Relaxed structures from a DFT study of Mn in place of Ti at the head-to-tail 90° domain wall on (101) in tetragonal PbTiO3

They can include metastable forms and reference structures, such as a clean host or a free molecule. Learned potentials proposed many of the starting structures, and made any amorphous part.

The defect with the wall at one place (MnO156Pb52Ti51, net moment 3 μB), relaxed in r2SCAN+rVV10:
260
Lattice="5.7218 7.7498 0 -5.7218 7.7498 0 3.587 -0.0001 37.0891" pbc="T T T"
O -4.174 5.814 0.392
O 1.549 5.814 0.395
O -4.173 9.688 0.394
O 1.548 9.689 0.394
O -1.303 1.939 0.451
O -1.302 5.813 0.452
O -1.303 9.688 0.451
O -1.303 13.563 0.451
O 0.146 3.876 1.82
O 0.146 7.751 1.82
O 5.868 7.751 1.82
O 0.146 11.626 1.819
Ti -0.047 1.938 2.079
Ti -0.047 5.813 2.079
Ti -0.047 9.689 2.079
Ti -0.048 13.563 2.079
Pb 2.713 3.876 2.21
Pb -3.009 7.751 2.21
Pb 2.713 7.751 2.21
Pb 2.713 11.626 2.21
O 1.493 1.938 3.257
O -1.367 5.813 3.271
O 1.493 5.813 3.257
O 4.355 5.813 3.27
O -1.367 9.688 3.27
O 1.493 9.689 3.257
O 4.355 9.688 3.27
O 1.493 13.563 3.256
O 2.807 3.876 4.676
O -2.914 7.751 4.675
O 2.807 7.751 4.676
O 2.808 11.626 4.675
Ti -3.165 5.813 4.945
Ti 2.557 5.813 4.945
Ti -3.165 9.688 4.945
Ti 2.557 9.688 4.945
Pb -0.422 3.876 5.058
Pb -0.422 7.751 5.058
Pb 5.3 7.751 5.058
Pb -0.422 11.626 5.058
O 1.248 1.938 6.123
O -1.605 5.813 6.118
O 1.248 5.813 6.124
O 4.117 5.813 6.118
O -1.605 9.688 6.118
O 1.248 9.688 6.123
O 4.117 9.688 6.118
O 1.248 13.563 6.123
O -0.303 3.876 7.544
O -0.303 7.751 7.544
O 5.419 7.751 7.544
O -0.303 11.626 7.544
Ti -0.56 1.938 7.807
Ti -0.56 5.813 7.807
Ti -0.56 9.688 7.807
Ti -0.56 13.563 7.807
Pb 2.18 3.876 7.926
Pb -3.542 7.75 7.926
Pb 2.18 7.75 7.927
Pb 2.18 11.626 7.926
O 1.007 1.938 8.979
O -1.869 5.813 8.987
O 1.007 5.813 8.979
O 3.853 5.813 8.987
O -1.869 9.688 8.987
O 1.007 9.688 8.979
O 3.853 9.688 8.987
O 1.007 13.563 8.979
O 2.306 3.875 10.406
O -3.416 7.75 10.406
O 2.306 7.75 10.406
O 2.306 11.625 10.406
Ti 2.061 1.938 10.671
Ti 2.061 5.813 10.671
Ti 2.062 9.688 10.671
Ti 2.061 13.563 10.671
Pb -0.925 3.876 10.782
Pb -0.926 7.75 10.782
Pb 4.796 7.75 10.782
Pb -0.926 11.625 10.782
O -2.1 5.813 11.838
O 3.622 5.813 11.838
O -2.099 9.688 11.838
O 3.623 9.688 11.838
O 0.745 1.938 11.852
O 0.745 5.813 11.853
O 0.745 9.688 11.852
O 0.745 13.563 11.852
O -0.782 3.875 13.25
O -0.782 7.75 13.25
O 4.939 7.75 13.249
O -0.783 11.625 13.249
Ti -0.961 5.813 13.53
Ti 4.761 5.813 13.529
Ti -0.961 9.688 13.529
Ti 4.761 9.688 13.529
Pb 1.783 3.875 13.614
Pb -3.939 7.749 13.615
Pb 1.783 7.75 13.614
Pb 1.783 11.626 13.614
O 0.55 1.937 14.664
O -2.321 5.813 14.724
O 0.55 5.813 14.665
O 3.4 5.813 14.723
O -2.322 9.687 14.722
O 0.55 9.688 14.664
O 3.4 9.688 14.722
O 0.549 13.563 14.664
O 1.949 3.875 16.091
O -3.773 7.749 16.091
O 1.949 7.75 16.091
O 1.949 11.626 16.091
Ti 2.141 1.937 16.349
Ti 2.14 5.812 16.349
Ti 2.141 9.688 16.349
Ti 2.141 13.562 16.352
Pb -0.62 3.875 16.481
Pb -0.62 7.75 16.482
Pb 5.102 7.748 16.479
Pb -0.619 11.627 16.479
O 0.599 1.937 17.525
O -2.262 5.812 17.546
O 0.6 5.813 17.528
O 3.46 5.812 17.541
O -2.261 9.686 17.541
O 0.599 9.688 17.525
O 3.46 9.688 17.541
O 0.6 13.562 17.527
O -0.713 3.876 18.946
O -0.713 7.749 18.947
O 5.004 7.748 18.944
O -0.718 11.626 18.944
Ti -0.462 5.812 19.217
Ti 5.256 5.812 19.218
Ti -0.466 9.689 19.212
Ti 5.256 9.686 19.212
Pb 2.512 3.874 19.324
Pb -3.21 7.748 19.331
Pb 2.512 7.751 19.324
Pb 2.512 11.627 19.331
O 0.847 1.928 20.386
O -2.019 5.812 20.401
O 0.85 5.812 20.393
O 3.695 5.812 20.393
O -2.028 9.687 20.385
O 0.847 9.697 20.386
O 3.694 9.688 20.384
O 0.847 13.562 20.391
O 2.383 3.875 21.808
O -3.325 7.742 21.818
O 2.384 7.75 21.808
O 2.397 11.633 21.819
Ti 2.641 1.938 22.071
Ti 2.625 5.813 22.069
Ti 2.641 9.687 22.071
Ti 2.658 13.562 22.088
Pb -0.106 3.865 22.188
Pb 5.615 7.747 22.198
Pb -0.106 7.76 22.187
Pb -0.106 11.629 22.197
O 1.067 1.941 23.231
O 3.934 5.813 23.249
O -1.769 9.683 23.246
O 1.067 9.684 23.231
O 3.952 9.691 23.246
O 1.083 13.562 23.242
O -1.74 5.812 23.281
O 1.05 5.813 23.256
O -0.246 3.907 24.651
O -0.246 7.717 24.651
O 5.49 7.75 24.66
O -0.231 11.625 24.66
Mn -0.103 5.814 24.802
Ti 5.734 5.813 24.927
Ti -0.009 9.693 24.916
Ti 5.713 9.683 24.916
Pb 2.907 3.927 25.041
Pb 2.908 7.7 25.041
Pb -2.731 7.76 25.038
Pb 2.991 11.617 25.038
O 1.209 5.813 25.983
O 1.304 1.953 26.093
O -1.533 5.813 26.054
O 4.149 5.813 26.085
O -1.561 9.688 26.082
O 1.304 9.672 26.093
O 4.161 9.687 26.082
O 1.32 13.563 26.104
O 2.859 3.893 27.495
O 2.859 7.733 27.496
O -2.848 7.754 27.504
O 2.874 11.622 27.503
Ti 3.127 1.947 27.769
Pb 0.377 3.923 27.826
Ti 3.162 5.813 27.803
Pb 0.378 7.705 27.826
Ti 3.128 9.68 27.77
Ti 3.129 13.563 27.757
Pb 6.12 7.768 27.896
Pb 0.398 11.608 27.896
O 1.564 1.941 28.933
O -1.278 5.813 28.928
O 1.564 5.813 28.917
O -1.29 9.704 28.947
O 1.564 9.686 28.933
O 4.432 9.673 28.947
O 1.584 13.563 28.943
O 4.462 5.813 28.971
O 0.263 3.88 30.357
O 0.263 7.747 30.357
O 5.997 7.753 30.368
O 0.275 11.624 30.368
Ti 0.523 5.813 30.623
Ti 6.252 5.813 30.632
Ti 0.528 9.675 30.619
Ti 6.25 9.702 30.619
Pb -2.214 7.752 30.742
Pb 3.507 11.625 30.742
Pb 3.511 3.866 30.761
Pb 3.511 7.761 30.761
O 1.836 1.949 31.801
O -1.043 5.813 31.793
O 1.834 5.813 31.799
O 4.689 5.813 31.809
O -1.042 9.687 31.799
O 1.836 9.677 31.801
O 4.68 9.689 31.799
O 1.84 13.563 31.811
O 3.384 3.876 33.229
O -2.342 7.752 33.223
O 3.384 7.751 33.229
O 3.38 11.625 33.223
Ti 3.627 1.936 33.491
Ti 3.631 5.813 33.494
Ti 3.627 9.691 33.491
Ti 3.622 13.563 33.487
Pb 0.891 3.877 33.6
Pb 0.891 7.75 33.6
Pb 6.613 7.753 33.598
Pb 0.891 11.624 33.598
O 2.064 1.939 34.655
O -0.782 5.813 34.668
O 2.064 5.813 34.656
O 4.944 5.814 34.678
O -0.779 9.686 34.673
O 2.064 9.688 34.656
O 4.943 9.691 34.673
O 2.064 13.563 34.655
O 0.746 3.876 36.068
O 0.746 7.75 36.068
O 6.467 7.751 36.067
O 0.746 11.625 36.067
Ti 0.924 5.813 36.347
Ti 6.644 5.813 36.346
Ti 0.923 9.688 36.347
Ti 6.645 9.688 36.347
Pb 3.901 3.875 36.434
Pb -1.821 7.749 36.433
Pb 3.901 7.752 36.434
Pb 3.901 11.628 36.433

The defect with the wall at one place (MnO156Pb52Ti51, net moment 3 μB), relaxed in r2SCAN+rVV10:
260
Lattice="5.7218 7.7498 0 -5.7218 7.7498 0 2.1353 -0.0001 37.0891" pbc="T T T"
O 1.118 1.939 0.397
O 1.118 5.814 0.398
O 1.118 9.689 0.397
O 1.119 13.564 0.397
O -1.732 5.814 0.456
O 3.989 5.814 0.457
O -1.732 9.689 0.456
O 3.989 9.689 0.456
O -0.283 3.876 1.824
O -0.283 7.752 1.824
O 5.439 7.751 1.824
O -0.283 11.627 1.824
Ti -0.476 1.938 2.082
Ti -0.475 5.814 2.082
Ti -0.476 9.689 2.082
Ti -0.476 13.564 2.085
Pb 2.285 3.877 2.215
Pb -3.437 7.749 2.212
Pb 2.285 7.751 2.215
Pb 2.285 11.628 2.212
O 1.067 1.938 3.258
O -1.794 5.814 3.275
O 1.065 5.814 3.262
O 3.928 5.814 3.279
O -1.795 9.69 3.274
O 1.066 9.689 3.258
O 3.927 9.688 3.274
O 1.066 13.564 3.26
O 2.377 3.877 4.68
O -3.34 7.75 4.677
O 2.377 7.75 4.68
O 2.382 11.627 4.677
Ti -3.592 9.687 4.946
Ti 2.13 9.69 4.946
Ti -3.592 5.814 4.951
Ti 2.126 5.814 4.951
Pb -0.848 3.874 5.057
Pb 4.873 7.749 5.064
Pb -0.848 7.753 5.057
Pb -0.849 11.628 5.064
O 0.817 1.929 6.119
O -2.031 5.814 6.127
O 0.814 5.814 6.126
O 3.682 5.814 6.135
O -2.03 9.688 6.118
O 0.817 9.698 6.119
O 3.691 9.689 6.118
O 0.816 13.564 6.124
O -0.72 3.876 7.542
O -0.72 7.751 7.542
O 4.988 7.743 7.552
O -0.734 11.634 7.552
Ti -0.977 1.939 7.805
Ti -0.961 5.813 7.802
Ti 4.727 5.813 7.821
Ti -0.977 9.688 7.805
Pb 1.77 3.865 7.921
Pb -3.952 7.747 7.931
Pb 1.77 7.761 7.921
Pb 1.77 11.629 7.931
O 0.597 1.941 8.965
O -2.27 5.813 8.982
O 0.615 5.813 8.991
O 3.403 5.813 9.015
O -2.289 9.693 8.979
O 0.597 9.685 8.965
O 3.433 9.684 8.979
O 0.581 13.563 8.976
O 1.912 3.908 10.384
O 1.911 7.718 10.384
O -3.824 7.751 10.393
O 1.897 11.626 10.393
Mn 1.769 5.813 10.534
Ti 1.676 1.933 10.649
Ti 1.676 9.693 10.649
Ti 1.655 13.563 10.66
Pb -1.24 3.926 10.774
Pb -1.24 7.699 10.774
Pb 4.398 7.759 10.772
Pb -1.324 11.617 10.771
O 0.456 5.813 11.716
O 0.364 1.953 11.826
O -2.482 5.813 11.818
O 3.2 5.813 11.787
O -2.493 9.688 11.815
O 0.363 9.673 11.826
O 3.228 9.688 11.815
O 0.347 13.563 11.837
O -1.189 3.893 13.227
O -1.189 7.733 13.227
O 4.518 7.754 13.236
O -1.204 11.622 13.236
Ti -1.49 5.813 13.534
Ti 4.264 5.813 13.489
Ti -1.456 9.679 13.501
Ti 4.266 9.696 13.502
Pb 1.294 3.922 13.558
Pb 1.294 7.704 13.559
Pb -4.448 7.767 13.628
Pb 1.273 11.608 13.628
O 0.108 5.813 14.649
O 0.108 1.94 14.666
O -2.789 5.813 14.703
O 2.95 5.812 14.661
O -2.76 9.672 14.68
O 0.108 9.685 14.666
O 2.962 9.703 14.68
O 0.088 13.563 14.676
O 1.411 3.879 16.089
O 1.41 7.746 16.089
O -4.324 7.752 16.1
O 1.398 11.623 16.1
Ti 1.146 1.951 16.351
Ti 1.151 5.812 16.355
Ti 1.146 9.674 16.35
Ti 1.144 13.562 16.364
Pb -1.837 3.865 16.493
Pb -1.837 7.76 16.493
Pb 3.888 7.751 16.474
Pb -1.834 11.623 16.474
O -0.162 1.949 17.533
O -3.015 5.812 17.541
O -0.16 5.812 17.531
O 2.717 5.812 17.525
O -3.006 9.688 17.531
O -0.162 9.676 17.533
O 2.715 9.686 17.531
O -0.166 13.562 17.544
O -1.71 3.875 18.961
O -1.71 7.75 18.961
O 4.016 7.751 18.955
O -1.706 11.624 18.955
Ti -1.957 5.812 19.226
Ti 3.774 5.812 19.219
Ti -1.953 9.689 19.224
Ti 3.769 9.685 19.224
Pb 0.783 3.876 19.332
Pb 0.783 7.748 19.332
Pb 6.505 7.752 19.33
Pb 0.783 11.622 19.33
O 2.453 1.94 20.405
O -0.39 5.812 20.388
O 2.456 5.812 20.4
O 5.332 5.812 20.388
O -0.39 9.687 20.388
O 2.453 9.685 20.405
O 5.331 9.687 20.388
O 2.452 13.562 20.411
O 0.928 3.875 21.8
O 0.928 7.749 21.8
O 6.65 7.75 21.8
O 0.928 11.624 21.8
Ti 0.751 1.938 22.08
Ti 0.749 5.812 22.079
Ti 0.751 9.687 22.08
Ti 0.752 13.562 22.079
Pb 3.495 3.877 22.166
Pb 3.495 7.748 22.166
Pb -2.227 7.751 22.167
Pb 3.495 11.624 22.167
O 2.26 1.938 23.216
O 2.26 5.812 23.214
O 2.26 9.687 23.216
O 2.26 13.562 23.217
O -0.611 5.812 23.273
O 5.111 5.812 23.273
O -0.611 9.687 23.273
O 5.111 9.688 23.273
O 3.663 3.875 24.642
O 3.663 7.75 24.642
O -2.06 7.75 24.642
O 3.662 11.625 24.642
Ti -1.866 5.813 24.901
Ti 3.857 5.813 24.901
Ti -1.865 9.688 24.901
Ti 3.857 9.687 24.901
Pb 1.097 3.875 25.032
Pb 1.097 7.75 25.032
Pb 6.819 7.75 25.032
Pb 1.097 11.625 25.032
O 2.316 1.938 26.079
O -0.546 5.813 26.093
O 2.316 5.813 26.079
O 5.176 5.813 26.093
O -0.546 9.688 26.093
O 2.316 9.687 26.079
O 5.176 9.687 26.093
O 2.316 13.562 26.08
O 1.001 3.875 27.498
O 1.001 7.75 27.498
O 6.723 7.75 27.498
O 1.001 11.625 27.498
Ti 1.252 1.938 27.768
Ti 1.252 5.813 27.767
Ti 1.252 9.688 27.768
Ti 1.252 13.563 27.768
Pb 4.231 3.876 27.881
Pb -1.491 7.751 27.881
Pb 4.231 7.751 27.881
Pb 4.231 11.626 27.881
O 2.561 1.938 28.946
O -0.308 5.813 28.941
O 2.56 5.813 28.946
O 5.414 5.813 28.941
O -0.308 9.688 28.941
O 2.56 9.688 28.946
O 5.414 9.688 28.941
O 2.561 13.563 28.946
O 4.111 3.876 30.366
O -1.611 7.751 30.366
O 4.11 7.751 30.366
O 4.111 11.626 30.366
Ti -1.354 5.813 30.63
Ti 4.368 5.813 30.63
Ti -1.354 9.688 30.63
Ti 4.368 9.688 30.63
Pb 1.627 3.876 30.749
Pb 1.627 7.751 30.749
Pb 7.349 7.751 30.749
Pb 1.627 11.626 30.749
O 2.8 1.938 31.802
O -0.046 5.813 31.809
O 2.8 5.813 31.802
O 5.676 5.813 31.81
O -0.046 9.688 31.81
O 2.8 9.688 31.802
O 5.676 9.688 31.81
O 2.8 13.563 31.802
O 1.5 3.876 33.229
O 1.5 7.751 33.229
O 7.222 7.751 33.229
O 1.5 11.626 33.229
Ti 1.744 1.939 33.493
Ti 1.744 5.814 33.493
Ti 1.744 9.688 33.493
Ti 1.744 13.563 33.493
Pb 4.731 3.876 33.605
Pb -0.991 7.751 33.604
Pb 4.731 7.751 33.605
Pb 4.731 11.626 33.604
O 3.06 1.939 34.675
O 0.183 5.813 34.66
O 3.06 5.814 34.676
O 5.905 5.814 34.661
O 0.183 9.689 34.66
O 3.06 9.688 34.675
O 5.904 9.688 34.66
O 3.06 13.563 34.675
O 4.586 3.876 36.072
O -1.136 7.751 36.072
O 4.586 7.751 36.072
O 4.586 11.626 36.072
Pb 2.02 3.876 36.437
Ti -0.958 5.814 36.351
Ti 4.764 5.814 36.352
Pb 2.02 7.751 36.437
Pb 7.741 7.751 36.437
Ti -0.958 9.689 36.351
Ti 4.763 9.689 36.351
Pb 2.02 11.627 36.437

The defect with the wall at one place (MnO156Pb52Ti51, net moment 3 μB), relaxed in r2SCAN+rVV10:
260
Lattice="5.7218 7.7498 0 -5.7218 7.7498 0 3.587 -0.0001 37.0891" pbc="T T T"
O -4.177 5.813 0.399
O 1.544 5.813 0.399
O -4.178 9.688 0.399
O 1.544 9.688 0.399
O -1.307 1.938 0.457
O -1.307 5.813 0.457
O -1.307 9.688 0.457
O -1.307 13.563 0.457
O 0.142 3.876 1.825
O 0.142 7.751 1.825
O 5.863 7.751 1.825
O 0.142 11.626 1.825
Ti -0.051 1.939 2.084
Ti -0.051 5.814 2.084
Ti -0.051 9.689 2.084
Ti -0.051 13.564 2.085
Pb 2.709 3.877 2.216
Pb -3.012 7.752 2.216
Pb 2.709 7.752 2.216
Pb 2.709 11.627 2.216
O 1.489 1.939 3.263
O -1.371 5.814 3.276
O 1.489 5.814 3.263
O 4.35 5.814 3.276
O -1.371 9.689 3.276
O 1.488 9.689 3.263
O 4.35 9.689 3.276
O 1.489 13.564 3.263
O 2.802 3.877 4.682
O -2.92 7.752 4.682
O 2.802 7.752 4.682
O 2.802 11.627 4.682
Ti -3.171 5.815 4.952
Ti 2.551 5.815 4.952
Ti -3.171 9.69 4.952
Ti 2.551 9.69 4.952
Pb -0.428 3.878 5.064
Pb -0.428 7.752 5.064
Pb 5.294 7.752 5.064
Pb -0.428 11.627 5.065
O 1.242 1.94 6.13
O -1.611 5.815 6.124
O 1.242 5.815 6.13
O 4.111 5.815 6.125
O -1.611 9.69 6.124
O 1.242 9.69 6.13
O 4.111 9.69 6.124
O 1.242 13.565 6.13
O -0.31 3.878 7.55
O -0.31 7.752 7.55
O 5.412 7.752 7.551
O -0.31 11.627 7.551
Ti -0.567 1.94 7.814
Ti -0.567 5.815 7.814
Ti -0.567 9.69 7.814
Ti -0.567 13.565 7.815
Pb 2.173 3.878 7.933
Pb -3.549 7.752 7.933
Pb 2.173 7.753 7.933
Pb 2.173 11.628 7.934
O 1 1.941 8.986
O -1.876 5.815 8.994
O 1 5.815 8.986
O 3.846 5.815 8.994
O -1.877 9.69 8.993
O 1 9.69 8.986
O 3.845 9.69 8.993
O 1 13.565 8.986
O 2.299 3.878 10.413
O -3.424 7.753 10.413
O 2.299 7.753 10.413
O 2.297 11.628 10.413
Ti 2.057 1.941 10.677
Ti 2.057 5.815 10.678
Ti 2.057 9.69 10.677
Ti 2.056 13.565 10.679
Pb -0.928 3.88 10.788
Pb -0.929 7.75 10.788
Pb 4.793 7.753 10.788
Pb -0.928 11.628 10.788
O -2.108 5.815 11.847
O 3.615 5.815 11.847
O -2.105 9.689 11.842
O 3.617 9.691 11.842
O 0.738 1.942 11.858
O 0.739 5.815 11.86
O 0.738 9.689 11.858
O 0.737 13.565 11.86
O -0.787 3.88 13.253
O -0.787 7.75 13.253
O 4.937 7.753 13.255
O -0.784 11.627 13.255
Ti -0.954 5.815 13.539
Ti 4.77 5.815 13.535
Ti -0.953 9.688 13.53
Ti 4.769 9.691 13.53
Pb 1.797 3.88 13.622
Pb 1.797 7.749 13.622
Pb -3.922 7.754 13.617
Pb 1.799 11.625 13.617
O 0.554 1.947 14.665
O -2.322 5.815 14.73
O 0.556 5.815 14.675
O 3.406 5.815 14.733
O -2.323 9.687 14.718
O 0.554 9.682 14.665
O 3.398 9.692 14.718
O 0.555 13.565 14.67
O 1.963 3.884 16.099
O 1.963 7.745 16.099
O -3.773 7.752 16.091
O 1.949 11.627 16.091
Ti 2.146 1.939 16.351
Ti 2.158 5.814 16.364
Ti 2.146 9.689 16.35
Ti 2.129 13.564 16.352
Pb -0.616 3.877 16.485
Pb -0.616 7.749 16.485
Pb 5.108 7.762 16.473
Pb -0.614 11.615 16.473
O 0.599 1.936 17.517
O -2.27 5.814 17.54
O 0.615 5.814 17.528
O -2.25 9.694 17.533
O 0.599 9.692 17.517
O 3.472 9.685 17.533
O 0.578 13.564 17.539
O 3.5 5.814 17.567
O -0.717 3.876 18.937
O 4.989 7.719 18.928
O -0.717 7.751 18.937
O -0.733 11.658 18.928
Mn 5.127 5.812 19.081
Ti -0.481 5.812 19.211
Ti -0.502 9.683 19.199
Ti 5.221 9.692 19.2
Pb 2.5 3.867 19.312
Pb -3.306 7.698 19.319
Pb 2.501 7.758 19.312
Pb 2.416 11.675 19.319
O 3.702 5.813 20.333
O 0.719 13.563 20.264
O 0.813 1.922 20.375
O -2.058 5.813 20.369
O 0.83 5.812 20.386
O -2.047 9.687 20.365
O 0.813 9.704 20.374
O 3.674 9.689 20.365
O 2.383 3.871 21.784
O -3.354 7.732 21.777
O 2.383 7.753 21.783
O 2.368 11.642 21.777
Ti 2.637 5.811 22.037
Ti 2.636 1.929 22.05
Pb 5.607 7.702 22.108
Ti 2.636 9.694 22.051
Pb -0.114 11.67 22.108
Ti 2.67 13.561 22.084
Pb -0.094 3.856 22.178
Pb -0.094 7.766 22.178
O 1.072 1.935 23.215
O 1.093 5.812 23.225
O 3.951 5.812 23.208
O -1.782 9.671 23.229
O 1.072 9.689 23.215
O 3.939 9.701 23.229
O 1.072 13.562 23.199
O -1.753 5.811 23.253
O -0.219 3.872 24.649
O 5.49 7.744 24.639
O -0.219 7.751 24.649
O -0.232 11.628 24.638
Ti 0.036 5.811 24.912
Ti 5.751 5.811 24.904
Ti 0.034 9.699 24.899
Ti 5.756 9.672 24.899
Pb 3.011 3.872 25.024
Pb 3.011 7.75 25.025
Pb -2.707 7.758 25.044
Pb 3.014 11.613 25.044
O 1.339 1.925 26.083
O -1.526 5.811 26.091
O 1.342 5.811 26.093
O 4.185 5.811 26.074
O -1.535 9.687 26.08
O 1.339 9.697 26.083
O 4.186 9.685 26.08
O 1.337 13.561 26.081
O 2.884 3.873 27.505
O -2.833 7.748 27.511
O 2.884 7.749 27.505
O 2.889 11.623 27.511
Ti 3.145 1.938 27.771
Ti 3.14 5.811 27.766
Ti 3.145 9.683 27.771
Ti 3.149 13.561 27.774
Pb 0.401 3.871 27.887
Pb 6.123 7.747 27.89
Pb 0.401 7.75 27.887
Pb 0.401 11.624 27.89
O 1.576 1.936 28.941
O 1.575 5.811 28.94
O 4.447 5.811 28.946
O 1.576 9.686 28.941
O 1.576 13.561 28.942
O -1.27 5.811 28.957
O -1.271 9.689 28.951
O 4.451 9.683 28.951
O 0.274 3.873 30.368
O 0.274 7.749 30.368
O 5.996 7.748 30.368
O 0.274 11.624 30.368
Ti 0.528 5.811 30.63
Ti 6.253 5.811 30.632
Ti 0.53 9.686 30.632
Ti 6.251 9.686 30.632
Pb 3.51 3.875 30.75
Pb -2.211 7.749 30.752
Pb 3.51 7.747 30.75
Pb 3.511 11.623 30.752
O 1.839 1.936 31.811
O -1.038 5.811 31.805
O 1.838 5.811 31.809
O 4.684 5.811 31.803
O -1.038 9.687 31.804
O 1.839 9.686 31.811
O 4.684 9.685 31.804
O 1.839 13.561 31.811
O 3.381 3.874 33.23
O -2.341 7.749 33.23
O 3.381 7.749 33.23
O 3.381 11.624 33.23
Ti 3.624 1.937 33.494
Ti 3.624 5.812 33.494
Ti 3.624 9.686 33.494
Ti 3.624 13.562 33.495
Pb 0.889 3.875 33.605
Pb 0.889 7.749 33.605
Pb 6.611 7.75 33.606
Pb 0.889 11.624 33.606
O 2.062 1.937 34.661
O -0.783 5.812 34.678
O 2.062 5.812 34.661
O 4.939 5.812 34.677
O -0.783 9.687 34.677
O 2.062 9.686 34.661
O 4.939 9.686 34.677
O 2.062 13.562 34.661
O 0.742 3.875 36.073
O 0.742 7.75 36.073
O 6.464 7.75 36.073
O 0.742 11.625 36.073
Pb 3.898 3.876 36.438
Ti 0.919 5.813 36.352
Ti 6.642 5.813 36.352
Pb -1.824 7.751 36.438
Pb 3.898 7.751 36.438
Ti 0.92 9.688 36.352
Ti 6.641 9.688 36.352
Pb 3.898 11.626 36.438
